Relaxed structures: P-3m1 MgCl2(0001) on R-3m Ge4As2Te7(0001)

9 cells of MgCl2(0001) on 7 of Ge4As2Te7(0001), with [1-210] along [41-50]; the film is strained by +1.1% and +1.1% in the plane and −0.5% along its normal. The learned potential PET-MAD placed the film on the substrate, for up to three pairs of terminations. DFT then relaxed up to 6 Å on each side of the interface, with the rest of the substrate held and the rest of the film rigid, and the same atoms of each slab alone.

The interface (14 As, 72 Cl, 28 Ge, 36 Mg and 49 Te atoms), relaxed in r2SCAN+rVV10:
199
Lattice="-2.0711 10.762 0 -8.2846 -7.1746 0 0 0 57.6" pbc="T T F"
Te -8.283 -7.174 6.673
Te -6.212 -3.586 6.673
Te -8.283 0.001 6.673
Te -4.141 0.001 6.673
Te -6.212 3.588 6.673
Te -2.07 3.588 6.673
Te -4.141 7.176 6.673
As -8.284 -4.783 8.21
As -6.213 -1.195 8.21
As -2.07 -1.195 8.21
As -8.284 2.392 8.21
As -4.141 2.392 8.21
As -6.213 5.979 8.21
As -2.07 5.979 8.21
Te -8.28 -2.39 10.045
Te -4.138 -2.39 10.045
Te -6.209 1.198 10.045
Te -2.067 1.198 10.045
Te -8.28 4.785 10.045
Te -4.138 4.785 10.045
Te -2.067 8.372 10.045
Ge -6.213 -3.587 11.71
Ge -8.285 0 11.71
Ge -4.142 0 11.71
Ge 0 0 11.71
Ge -6.213 3.587 11.71
Ge -2.071 3.587 11.71
Ge -4.142 7.175 11.71
Te -8.285 -4.783 13.506
Te -6.213 -1.196 13.506
Te -2.071 -1.196 13.506
Te -8.285 2.392 13.506
Te -4.142 2.392 13.506
Te -6.213 5.979 13.506
Te -2.071 5.979 13.506
Ge -8.285 -2.392 15.218
Ge -4.142 -2.392 15.218
Ge -6.213 1.196 15.218
Ge -2.071 1.196 15.218
Ge -8.285 4.783 15.218
Ge -4.142 4.783 15.218
Ge -2.071 8.37 15.218
Te -6.213 -3.587 16.979
Te -8.285 0 16.979
Te -4.142 0 16.979
Te 0 0 16.979
Te -6.213 3.587 16.979
Te -2.071 3.587 16.979
Te -4.142 7.175 16.979
Ge -8.285 -4.783 18.739
Ge -6.213 -1.196 18.739
Ge -2.071 -1.196 18.739
Ge -8.285 2.392 18.739
Ge -4.142 2.392 18.739
Ge -6.213 5.979 18.739
Ge -2.071 5.979 18.739
Te -8.285 -2.392 20.452
Te -4.142 -2.392 20.452
Te -6.213 1.196 20.452
Te -2.071 1.196 20.452
Te -8.285 4.783 20.452
Te -4.142 4.783 20.452
Te -2.071 8.37 20.452
Ge -6.213 -3.587 22.248
Ge -8.285 0 22.248
Ge -4.142 0 22.248
Ge 0 0 22.248
Ge -6.213 3.587 22.248
Ge -2.071 3.587 22.248
Ge -4.142 7.175 22.248
Te -8.286 -4.783 23.92
Te -6.216 -1.195 23.918
Te -2.07 -1.191 23.94
Te -8.287 2.388 23.94
Te -4.144 2.392 23.939
Te -6.216 5.98 23.919
Te -2.078 5.981 23.939
As -8.281 -2.388 25.783
As -4.135 -2.398 25.784
As -6.215 1.193 25.767
As -2.066 1.186 25.767
As -8.288 4.778 25.783
As -4.135 4.783 25.767
As -2.069 8.367 25.788
Te -8.271 -7.164 27.296
Te -6.213 -3.582 27.304
Te -8.282 -0.01 27.296
Te -4.119 -0.005 27.279
Te -6.228 3.576 27.276
Te -2.07 3.617 27.278
Te -4.155 7.187 27.297
Cl -6.936 -5.574 30.84
Cl -4.169 -3.172 30.839
Cl -7.634 -1.979 30.839
Cl -1.43 -0.789 30.848
Cl -8.314 1.625 30.848
Cl -4.882 0.432 30.89
Cl -2.115 2.781 30.892
Cl -5.532 4.003 30.893
Cl -2.781 6.378 30.85
Mg -6.246 -3.574 32.188
Mg -3.493 -1.184 32.216
Mg -6.947 0.016 32.218
Mg -0.722 1.199 32.218
Mg -7.625 3.608 32.218
Mg -1.409 4.79 32.218
Mg -4.858 5.999 32.22
Mg -2.104 8.384 32.197
Mg -4.176 2.404 32.27
Cl -8.306 -3.976 33.564
Cl -5.564 -1.59 33.563
Cl -9.01 -0.381 33.565
Cl -2.791 0.793 33.591
Cl -6.264 2.01 33.592
Cl -9.701 3.198 33.565
Cl -3.473 4.409 33.593
Cl -6.941 5.605 33.565
Cl -4.171 7.986 33.565
Cl -6.938 -5.567 36.659
Cl -4.176 -3.175 36.659
Cl -7.628 -1.98 36.659
Cl -1.415 -0.784 36.659
Cl -4.867 0.412 36.659
Cl -8.319 1.608 36.659
Cl -2.105 2.804 36.659
Cl -5.557 3.999 36.659
Cl -2.796 6.391 36.659
Mg -6.247 -3.574 38.011
Mg -3.486 -1.183 38.011
Mg -6.937 0.013 38.011
Mg -0.724 1.209 38.011
Mg -4.176 2.405 38.011
Mg -7.628 3.6 38.011
Mg -1.414 4.796 38.011
Mg -4.866 5.992 38.011
Mg -2.105 8.383 38.011
Cl -8.318 -3.973 39.362
Cl -5.556 -1.582 39.362
Cl -9.008 -0.386 39.362
Cl -2.795 0.81 39.362
Cl -6.247 2.006 39.362
Cl -9.699 3.202 39.362
Cl -3.485 4.397 39.362
Cl -6.937 5.593 39.362
Cl -4.176 7.985 39.362
Cl -6.938 -5.567 42.475
Cl -4.176 -3.175 42.475
Cl -7.628 -1.98 42.475
Cl -1.415 -0.784 42.475
Cl -4.867 0.412 42.475
Cl -8.319 1.608 42.475
Cl -2.105 2.804 42.475
Cl -5.557 3.999 42.475
Cl -2.796 6.391 42.475
Mg -6.247 -3.574 43.827
Mg -3.486 -1.183 43.827
Mg -6.937 0.013 43.827
Mg -0.724 1.209 43.827
Mg -4.176 2.405 43.827
Mg -7.628 3.6 43.827
Mg -1.414 4.796 43.827
Mg -4.866 5.992 43.827
Mg -2.105 8.383 43.827
Cl -8.318 -3.973 45.179
Cl -5.556 -1.582 45.179
Cl -9.008 -0.386 45.179
Cl -2.795 0.81 45.179
Cl -6.247 2.006 45.179
Cl -9.699 3.202 45.179
Cl -3.485 4.397 45.179
Cl -6.937 5.593 45.179
Cl -4.176 7.985 45.179
Cl -6.939 -5.573 48.267
Cl -4.178 -3.181 48.267
Cl -7.63 -1.985 48.267
Cl -1.416 -0.79 48.267
Cl -4.868 0.406 48.267
Cl -8.32 1.602 48.267
Cl -2.107 2.798 48.267
Cl -5.558 3.993 48.267
Cl -2.797 6.385 48.267
Mg -6.249 -3.582 49.617
Mg -3.488 -1.19 49.617
Mg -6.939 0.006 49.617
Mg -0.726 1.201 49.617
Mg -4.178 2.397 49.617
Mg -7.63 3.593 49.617
Mg -1.416 4.789 49.617
Mg -4.868 5.985 49.617
Mg -2.107 8.376 49.617
Cl -8.319 -3.977 50.98
Cl -5.558 -1.586 50.98
Cl -9.01 -0.39 50.98
Cl -2.796 0.806 50.98
Cl -6.248 2.001 50.98
Cl -9.7 3.197 50.98
Cl -3.487 4.393 50.98
Cl -6.939 5.589 50.98
Cl -4.177 7.98 50.98

The strained slab of P-3m1 MgCl2(0001) alone (72 Cl and 36 Mg atoms), relaxed in r2SCAN+rVV10:
108
Lattice="-2.0711 10.762 0 -8.2846 -7.1746 0 0 0 33.6" pbc="T T F"
Cl -6.942 -5.568 6.747
Cl -4.182 -3.176 6.743
Cl -7.632 -1.98 6.747
Cl -1.419 -0.784 6.746
Cl -4.871 0.413 6.746
Cl -8.322 1.608 6.747
Cl -2.109 2.802 6.747
Cl -5.56 4.001 6.748
Cl -2.8 6.39 6.745
Mg -6.253 -3.572 8.107
Mg -3.493 -1.181 8.107
Mg -6.943 0.015 8.107
Mg -0.73 1.211 8.108
Mg -4.18 2.406 8.109
Mg -7.635 3.602 8.109
Mg -1.421 4.798 8.108
Mg -4.874 5.991 8.104
Mg -2.111 8.385 8.107
Cl -8.323 -3.97 9.457
Cl -5.562 -1.579 9.458
Cl -9.012 -0.384 9.457
Cl -2.799 0.809 9.458
Cl -6.25 2.008 9.459
Cl -9.704 3.203 9.458
Cl -3.489 4.398 9.458
Cl -6.943 5.595 9.457
Cl -4.182 7.985 9.454
Cl -6.935 -5.571 12.535
Cl -4.173 -3.179 12.535
Cl -7.625 -1.983 12.535
Cl -1.412 -0.788 12.535
Cl -4.864 0.408 12.535
Cl -8.316 1.604 12.535
Cl -2.102 2.8 12.535
Cl -5.554 3.995 12.535
Cl -2.792 6.387 12.535
Mg -6.244 -3.578 13.887
Mg -3.482 -1.187 13.887
Mg -6.934 0.009 13.887
Mg -0.721 1.205 13.887
Mg -4.173 2.401 13.887
Mg -7.625 3.597 13.887
Mg -1.411 4.792 13.887
Mg -4.863 5.988 13.887
Mg -2.101 8.38 13.887
Cl -8.315 -3.977 15.239
Cl -5.553 -1.585 15.239
Cl -9.005 -0.39 15.239
Cl -2.792 0.806 15.239
Cl -6.243 2.002 15.239
Cl -9.695 3.198 15.239
Cl -3.482 4.393 15.239
Cl -6.934 5.589 15.239
Cl -4.172 7.981 15.239
Cl -6.935 -5.571 18.352
Cl -4.173 -3.179 18.352
Cl -7.625 -1.983 18.352
Cl -1.412 -0.788 18.352
Cl -4.864 0.408 18.352
Cl -8.316 1.604 18.352
Cl -2.102 2.8 18.352
Cl -5.554 3.995 18.352
Cl -2.792 6.387 18.352
Mg -6.244 -3.578 19.704
Mg -3.482 -1.187 19.704
Mg -6.934 0.009 19.704
Mg -0.721 1.205 19.704
Mg -4.173 2.401 19.704
Mg -7.625 3.597 19.704
Mg -1.411 4.792 19.704
Mg -4.863 5.988 19.704
Mg -2.101 8.38 19.704
Cl -8.315 -3.977 21.055
Cl -5.553 -1.585 21.055
Cl -9.005 -0.39 21.055
Cl -2.792 0.806 21.055
Cl -6.243 2.002 21.055
Cl -9.695 3.198 21.055
Cl -3.482 4.393 21.055
Cl -6.934 5.589 21.055
Cl -4.172 7.981 21.055
Cl -6.936 -5.577 24.143
Cl -4.175 -3.185 24.143
Cl -7.626 -1.989 24.143
Cl -1.413 -0.794 24.143
Cl -4.865 0.402 24.143
Cl -8.317 1.598 24.143
Cl -2.103 2.794 24.143
Cl -5.555 3.99 24.143
Cl -2.794 6.381 24.143
Mg -6.246 -3.586 25.494
Mg -3.484 -1.194 25.494
Mg -6.936 0.002 25.494
Mg -0.723 1.197 25.494
Mg -4.175 2.393 25.494
Mg -7.627 3.589 25.494
Mg -1.413 4.785 25.494
Mg -4.865 5.981 25.494
Mg -2.104 8.372 25.494
Cl -8.316 -3.981 26.857
Cl -5.555 -1.59 26.857
Cl -9.007 -0.394 26.857
Cl -2.793 0.802 26.857
Cl -6.245 1.998 26.857
Cl -9.697 3.193 26.857
Cl -3.483 4.389 26.857
Cl -6.935 5.585 26.857
Cl -4.174 7.976 26.857
